Relaxed structures: Im-3m W(110) on Pm-3m BaZrO3(100)

12 cells of W(110) on 5 of BaZrO3(100), with [001] along [012]; the film is strained by +5.0% and −1.0% in the plane and −1.2% along its normal. The learned potential PET-MAD placed the film on the substrate, for up to three pairs of terminations. DFT then relaxed up to 6 Å on each side of the interface, with the rest of the substrate held and the rest of the film rigid, and the same atoms of each slab alone.

The interface (Ba25O75W72Zr25), relaxed in r2SCAN+rVV10:
197
Lattice="4.1947 8.3894 0 -8.3894 4.1947 0 0 0 46.08" pbc="T T F"
O -2.106 2.092 6.918
O -6.301 6.287 6.918
O -2.106 6.287 6.918
O 2.089 6.287 6.918
O -2.106 10.481 6.918
Ba -8.383 4.197 7.068
Ba -4.188 4.197 7.068
Ba 0.007 4.197 7.068
Ba -4.188 8.392 7.068
Ba 0.007 8.392 7.068
Zr -2.097 2.097 8.96
O -0.001 2.091 8.985
O -6.294 4.192 8.985
O -2.1 4.192 8.985
O 2.095 4.192 8.985
Zr -6.291 6.291 8.96
O -4.196 6.285 8.985
Zr -2.097 6.291 8.96
O -0.001 6.285 8.985
Zr 2.098 6.291 8.96
O -2.1 8.387 8.985
O 2.095 8.387 8.985
O -4.196 10.48 8.985
Zr -2.097 10.486 8.96
O -0.001 10.48 8.985
Ba 0 -0.001 11.133
O -2.098 2.096 11.11
Ba -4.195 4.194 11.133
Ba 0 4.194 11.133
O -6.293 6.29 11.11
O -2.098 6.29 11.11
O 2.097 6.29 11.11
Ba -4.194 8.389 11.133
Ba 0 8.389 11.133
O -2.098 10.485 11.11
O -4.195 2.097 13.2
Zr -2.097 2.097 13.2
O 0 2.097 13.2
O -6.292 4.195 13.2
O -2.097 4.195 13.2
O 2.097 4.195 13.2
Zr -6.292 6.292 13.2
O -4.195 6.292 13.2
Zr -2.097 6.292 13.2
O 0 6.292 13.2
Zr 2.097 6.292 13.2
O -2.097 8.389 13.2
O 2.097 8.389 13.2
O -4.195 10.487 13.2
Zr -2.097 10.487 13.2
Ba 0 0 15.297
O -2.097 2.097 15.297
Ba -4.195 4.195 15.297
Ba 0 4.195 15.297
O -6.292 6.292 15.297
O -2.097 6.292 15.297
O 2.097 6.292 15.297
Ba -4.195 8.389 15.297
Ba 0 8.389 15.297
O -2.097 10.487 15.297
O -4.195 2.097 17.394
Zr -2.097 2.097 17.394
O 0 2.097 17.394
O -6.292 4.195 17.394
O -2.097 4.195 17.394
O 2.097 4.195 17.394
Zr -6.292 6.292 17.394
O -4.195 6.292 17.394
Zr -2.097 6.292 17.394
O 0 6.292 17.394
Zr 2.097 6.292 17.394
O -2.097 8.389 17.394
O 2.097 8.389 17.394
O -4.195 10.487 17.394
Zr -2.097 10.487 17.394
Ba 0 0 19.492
O -2.097 2.097 19.492
Ba -4.195 4.195 19.492
Ba 0 4.195 19.492
O -6.292 6.292 19.492
O -2.097 6.292 19.492
O 2.097 6.292 19.492
Ba -4.195 8.389 19.492
Ba 0 8.389 19.492
O -2.097 10.487 19.492
O 0.012 2.111 21.511
O -4.205 6.28 21.511
O -2.045 8.406 21.518
O 2.046 8.374 21.518
O -4.194 10.487 21.493
Zr -2.082 2.084 21.597
O -6.306 4.195 21.586
Zr -6.291 6.292 21.555
Zr -2.111 6.306 21.597
Zr 2.12 6.295 21.59
O -6.276 8.39 21.586
Zr -2.118 10.485 21.59
O -4.194 2.134 21.663
O -2.097 4.195 21.671
O 0.001 6.257 21.663
Ba 0.07 4.15 23.592
Ba -4.261 4.24 23.592
Ba 0.001 8.39 23.586
O -1.871 1.834 23.661
O -6.291 6.293 23.701
O 2.328 6.331 23.724
O -2.322 6.556 23.66
Ba -4.184 8.436 23.726
O -2.324 10.45 23.723
Ba -4.201 12.54 23.729
O -2.095 4.195 25.041
O 0.053 6.301 25.257
O -0.049 10.479 25.257
Zr -2.24 2.264 25.676
Zr -1.952 6.129 25.674
Zr -6.286 6.293 25.773
Zr 2.089 6.282 25.846
Zr -2.085 10.497 25.846
O -6.715 4.275 25.872
O -5.858 8.314 25.873
O 0.024 2.649 26.034
O -4.208 5.747 26.033
O -2.42 8.265 26.023
O 2.428 8.518 26.025
O -4.192 10.49 26.069
W -0.054 3.124 27.996
W -4.126 5.271 27.999
W -2.657 8.123 28.062
W 2.67 8.663 28.062
W -4.189 10.49 28.148
W -6.899 4.712 28.163
W -5.671 7.877 28.162
W -2.733 2.821 28.426
W -1.445 5.573 28.424
W 0.007 8.392 28.393
W 1.283 5.923 28.457
W -1.267 10.862 28.454
W -6.285 6.295 30.309
W -0.634 1.724 30.354
W -3.545 6.672 30.353
W 2.139 7.338 30.449
W -4.869 9.088 30.384
W -2.123 9.448 30.448
W -3.505 11.891 30.384
W -4.883 3.885 30.475
W -2.089 4.198 30.483
W 0.704 4.511 30.477
W -0.734 7.025 30.48
W 0.749 9.76 30.481
W -2.782 2.797 32.65
W 0.012 3.122 32.618
W -6.983 4.903 32.611
W -4.191 5.274 32.617
W -1.397 5.599 32.65
W 1.406 5.936 32.635
W -5.585 7.688 32.61
W -2.804 8.047 32.632
W 0.008 8.393 32.64
W 2.82 8.739 32.632
W -4.187 10.49 32.622
W -1.39 10.85 32.635
W -0.691 1.751 34.834
W -4.886 3.848 34.834
W -2.089 4.198 34.834
W 0.707 4.548 34.834
W -6.284 6.295 34.834
W -3.487 6.645 34.834
W -0.691 6.995 34.834
W 2.106 7.344 34.834
W -4.886 9.092 34.834
W -2.089 9.441 34.834
W 0.707 9.791 34.834
W -3.487 11.888 34.834
W -2.789 2.8 37.04
W 0.008 3.15 37.04
W -6.983 4.898 37.04
W -4.187 5.247 37.04
W -1.39 5.597 37.04
W 1.406 5.947 37.04
W -5.585 7.694 37.04
W -2.789 8.044 37.04
W 0.008 8.393 37.04
W 2.804 8.743 37.04
W -4.187 10.491 37.04
W -1.39 10.84 37.04
W -0.692 1.753 39.154
W -4.886 3.85 39.154
W -2.09 4.2 39.154
W 0.707 4.549 39.154
W -6.285 6.297 39.154
W -3.488 6.647 39.154
W -0.692 6.996 39.154
W 2.105 7.346 39.154
W -4.886 9.094 39.154
W -2.09 9.443 39.154
W 0.706 9.793 39.154
W -3.488 11.89 39.154

The strained slab of Im-3m W(110) alone (W72), relaxed in r2SCAN+rVV10:
72
Lattice="4.1947 8.3894 0 -8.3894 4.1947 0 0 0 24" pbc="T T F"
W -2.782 2.802 6.581
W 0.015 3.151 6.581
W -6.976 4.899 6.581
W -4.18 5.249 6.581
W -1.383 5.598 6.581
W 1.413 5.948 6.581
W -5.578 7.696 6.581
W -2.782 8.045 6.581
W 0.015 8.395 6.581
W 2.811 8.744 6.581
W -4.18 10.492 6.581
W -1.383 10.842 6.581
W -0.684 1.753 8.688
W -4.879 3.851 8.688
W -2.083 4.2 8.688
W 0.714 4.55 8.688
W -6.277 6.298 8.688
W -3.481 6.647 8.688
W -0.684 6.997 8.688
W 2.112 7.346 8.688
W -4.879 9.094 8.688
W -2.083 9.444 8.688
W 0.714 9.793 8.688
W -3.481 11.89 8.688
W -2.782 2.802 10.903
W 0.015 3.151 10.903
W -6.976 4.899 10.903
W -4.18 5.249 10.903
W -1.383 5.598 10.903
W 1.413 5.948 10.903
W -5.578 7.696 10.903
W -2.782 8.045 10.903
W 0.015 8.395 10.903
W 2.812 8.744 10.903
W -4.18 10.492 10.903
W -1.383 10.842 10.903
W -0.684 1.753 13.106
W -4.879 3.85 13.106
W -2.082 4.2 13.106
W 0.714 4.55 13.106
W -6.277 6.297 13.106
W -3.481 6.647 13.106
W -0.684 6.997 13.106
W 2.112 7.346 13.106
W -4.879 9.094 13.106
W -2.082 9.443 13.106
W 0.714 9.793 13.106
W -3.481 11.89 13.106
W -2.782 2.803 15.312
W 0.015 3.152 15.312
W -6.976 4.9 15.312
W -4.18 5.249 15.312
W -1.383 5.599 15.312
W 1.413 5.949 15.312
W -5.578 7.696 15.312
W -2.782 8.046 15.312
W 0.015 8.396 15.312
W 2.811 8.745 15.312
W -4.18 10.493 15.312
W -1.383 10.842 15.312
W -0.685 1.755 17.427
W -4.88 3.852 17.427
W -2.083 4.202 17.427
W 0.713 4.551 17.427
W -6.278 6.299 17.427
W -3.481 6.649 17.427
W -0.685 6.998 17.427
W 2.112 7.348 17.427
W -4.88 9.096 17.427
W -2.083 9.445 17.427
W 0.713 9.795 17.427
W -3.481 11.892 17.427

The interface (Ba25O75W72Zr25), relaxed in r2SCAN+rVV10:
197
Lattice="4.1947 8.3894 0 -8.3894 4.1947 0 0 0 46.08" pbc="T T F"
Zr -2.099 2.093 6.692
O 0.002 2.095 6.664
O -6.289 4.192 6.665
O -2.094 4.192 6.665
Zr -6.294 6.288 6.692
O -4.192 6.289 6.664
Zr -2.099 6.288 6.692
O 0.002 6.289 6.664
Zr 2.096 6.288 6.692
O -6.289 8.387 6.665
O -2.094 8.387 6.665
O 2.101 8.387 6.665
O -4.192 10.484 6.664
Zr -2.099 10.483 6.692
O 0.002 10.484 6.664
Ba -4.197 4.192 8.599
Ba -0.002 4.192 8.599
Ba -4.197 8.387 8.599
Ba -0.002 8.387 8.599
Ba 4.193 8.387 8.599
O -2.095 2.096 8.675
O -6.29 6.29 8.675
O -2.095 6.29 8.675
O 2.1 6.291 8.675
O -2.095 10.485 8.675
Zr -2.1 2.096 10.794
O 0.001 2.095 10.785
O -6.289 4.194 10.787
O -2.094 4.194 10.787
Zr -6.294 6.291 10.794
O -4.193 6.289 10.785
Zr -2.1 6.291 10.794
O 0.001 6.289 10.785
Zr 2.095 6.291 10.794
O -6.289 8.388 10.787
O -2.094 8.388 10.787
O 2.1 8.388 10.787
O -4.193 10.484 10.785
Zr -2.1 10.486 10.794
O 0.001 10.484 10.785
Ba 0 0 12.87
O -2.097 2.097 12.87
Ba -4.195 4.195 12.87
Ba 0 4.195 12.87
O -6.292 6.292 12.87
O -2.097 6.292 12.87
O 2.097 6.292 12.87
Ba -4.195 8.389 12.87
Ba 0 8.389 12.87
O -2.097 10.487 12.87
O -4.195 2.097 14.967
Zr -2.097 2.097 14.967
O 0 2.097 14.967
O -6.292 4.195 14.967
O -2.097 4.195 14.967
O 2.097 4.195 14.967
Zr -6.292 6.292 14.967
O -4.195 6.292 14.967
Zr -2.097 6.292 14.967
O 0 6.292 14.967
Zr 2.097 6.292 14.967
O -2.097 8.389 14.967
O 2.097 8.389 14.967
O -4.195 10.487 14.967
Zr -2.097 10.487 14.967
Ba 0 0 17.064
O -2.097 2.097 17.064
Ba -4.195 4.195 17.064
Ba 0 4.195 17.064
O -6.292 6.292 17.064
O -2.097 6.292 17.064
O 2.097 6.292 17.064
Ba -4.195 8.389 17.064
Ba 0 8.389 17.064
O -2.097 10.487 17.064
O -4.195 2.097 19.162
Zr -2.097 2.097 19.162
O 0 2.097 19.162
O -6.292 4.195 19.162
O -2.097 4.195 19.162
O 2.097 4.195 19.162
Zr -6.292 6.292 19.162
O -4.195 6.292 19.162
Zr -2.097 6.292 19.162
O 0 6.292 19.162
Zr 2.097 6.292 19.162
O -2.097 8.389 19.162
O 2.097 8.389 19.162
O -4.195 10.487 19.162
Zr -2.097 10.487 19.162
O -2.174 2.144 21.224
O -6.219 6.255 21.223
O 2.096 6.292 21.224
Ba -4.295 8.39 21.24
Ba 0.097 8.39 21.239
Ba -0.04 0.032 21.276
Ba -4.195 4.2 21.262
Ba 0.034 4.171 21.276
O -2.104 6.392 21.319
O -2.093 10.386 21.315
O -0.003 2.104 23.214
O 2.093 4.201 23.221
O 2.094 8.392 23.209
Zr -2.093 6.326 23.317
Zr -2.107 10.466 23.306
Zr -2.096 2.109 23.395
O -6.292 4.14 23.392
O -2.102 4.261 23.413
Zr -6.303 6.289 23.393
O -4.155 6.307 23.421
O -0.04 6.323 23.419
Zr 2.095 6.297 23.409
O -4.16 10.467 23.423
O -0.047 10.486 23.43
O -2.101 8.398 23.783
O -2.059 1.957 25.34
O -6.326 6.421 25.34
Ba -4.2 4.209 25.4
O 2.088 6.305 25.373
Ba -0.042 0.087 25.453
Ba 0.027 4.116 25.459
Ba -4.388 8.395 25.477
Ba 0.189 8.386 25.474
O -2.133 5.935 26.158
O -2.087 10.965 26.188
W -2.132 5.901 28.026
W -2.096 11.018 28.051
W -3.497 3.098 28.67
W -0.736 3.399 28.698
W -7.693 5.151 28.696
W -4.931 5.449 28.666
W 0.683 6.2 28.659
W -6.318 7.919 28.699
W -3.493 8.323 28.697
W -0.742 8.602 28.694
W 2.085 9.018 28.69
W -4.925 10.728 28.66
W -0.055 4.821 30.749
W -4.167 6.863 30.746
W -0.07 10.07 30.745
W -4.181 12.114 30.743
W -1.425 2.004 30.783
W -5.614 4.084 30.761
W -2.817 4.461 30.761
W -7.007 6.54 30.784
W -1.42 7.233 30.771
W 1.375 7.599 30.767
W -5.611 9.336 30.77
W -2.816 9.699 30.772
W -3.514 3.049 32.975
W -0.717 3.399 32.983
W -7.715 5.145 32.983
W -4.918 5.495 32.975
W -2.116 5.845 32.986
W 0.682 6.194 32.98
W -6.313 7.946 32.96
W -3.52 8.295 32.976
W -0.717 8.64 32.976
W 2.076 8.989 32.958
W -4.918 10.742 32.98
W -2.121 11.09 32.985
W -1.42 2.001 35.178
W -5.614 4.098 35.178
W -2.818 4.448 35.178
W -0.021 4.797 35.178
W -7.013 6.545 35.178
W -4.216 6.894 35.178
W -1.42 7.244 35.178
W 1.377 7.594 35.178
W -5.614 9.341 35.178
W -2.818 9.691 35.178
W -0.021 10.041 35.178
W -4.216 12.138 35.178
W -3.517 3.05 37.384
W -0.721 3.4 37.384
W -7.712 5.147 37.384
W -4.915 5.497 37.384
W -2.119 5.847 37.384
W 0.678 6.196 37.384
W -6.314 7.944 37.384
W -3.517 8.293 37.384
W -0.721 8.643 37.384
W 2.076 8.993 37.384
W -4.915 10.74 37.384
W -2.119 11.09 37.384
W -1.42 2.002 39.499
W -5.615 4.1 39.499
W -2.819 4.449 39.499
W -0.022 4.799 39.499
W -7.013 6.547 39.499
W -4.217 6.896 39.499
W -1.42 7.246 39.499
W 1.376 7.596 39.499
W -5.615 9.343 39.499
W -2.819 9.693 39.499
W -0.022 10.042 39.499
W -4.217 12.14 39.499
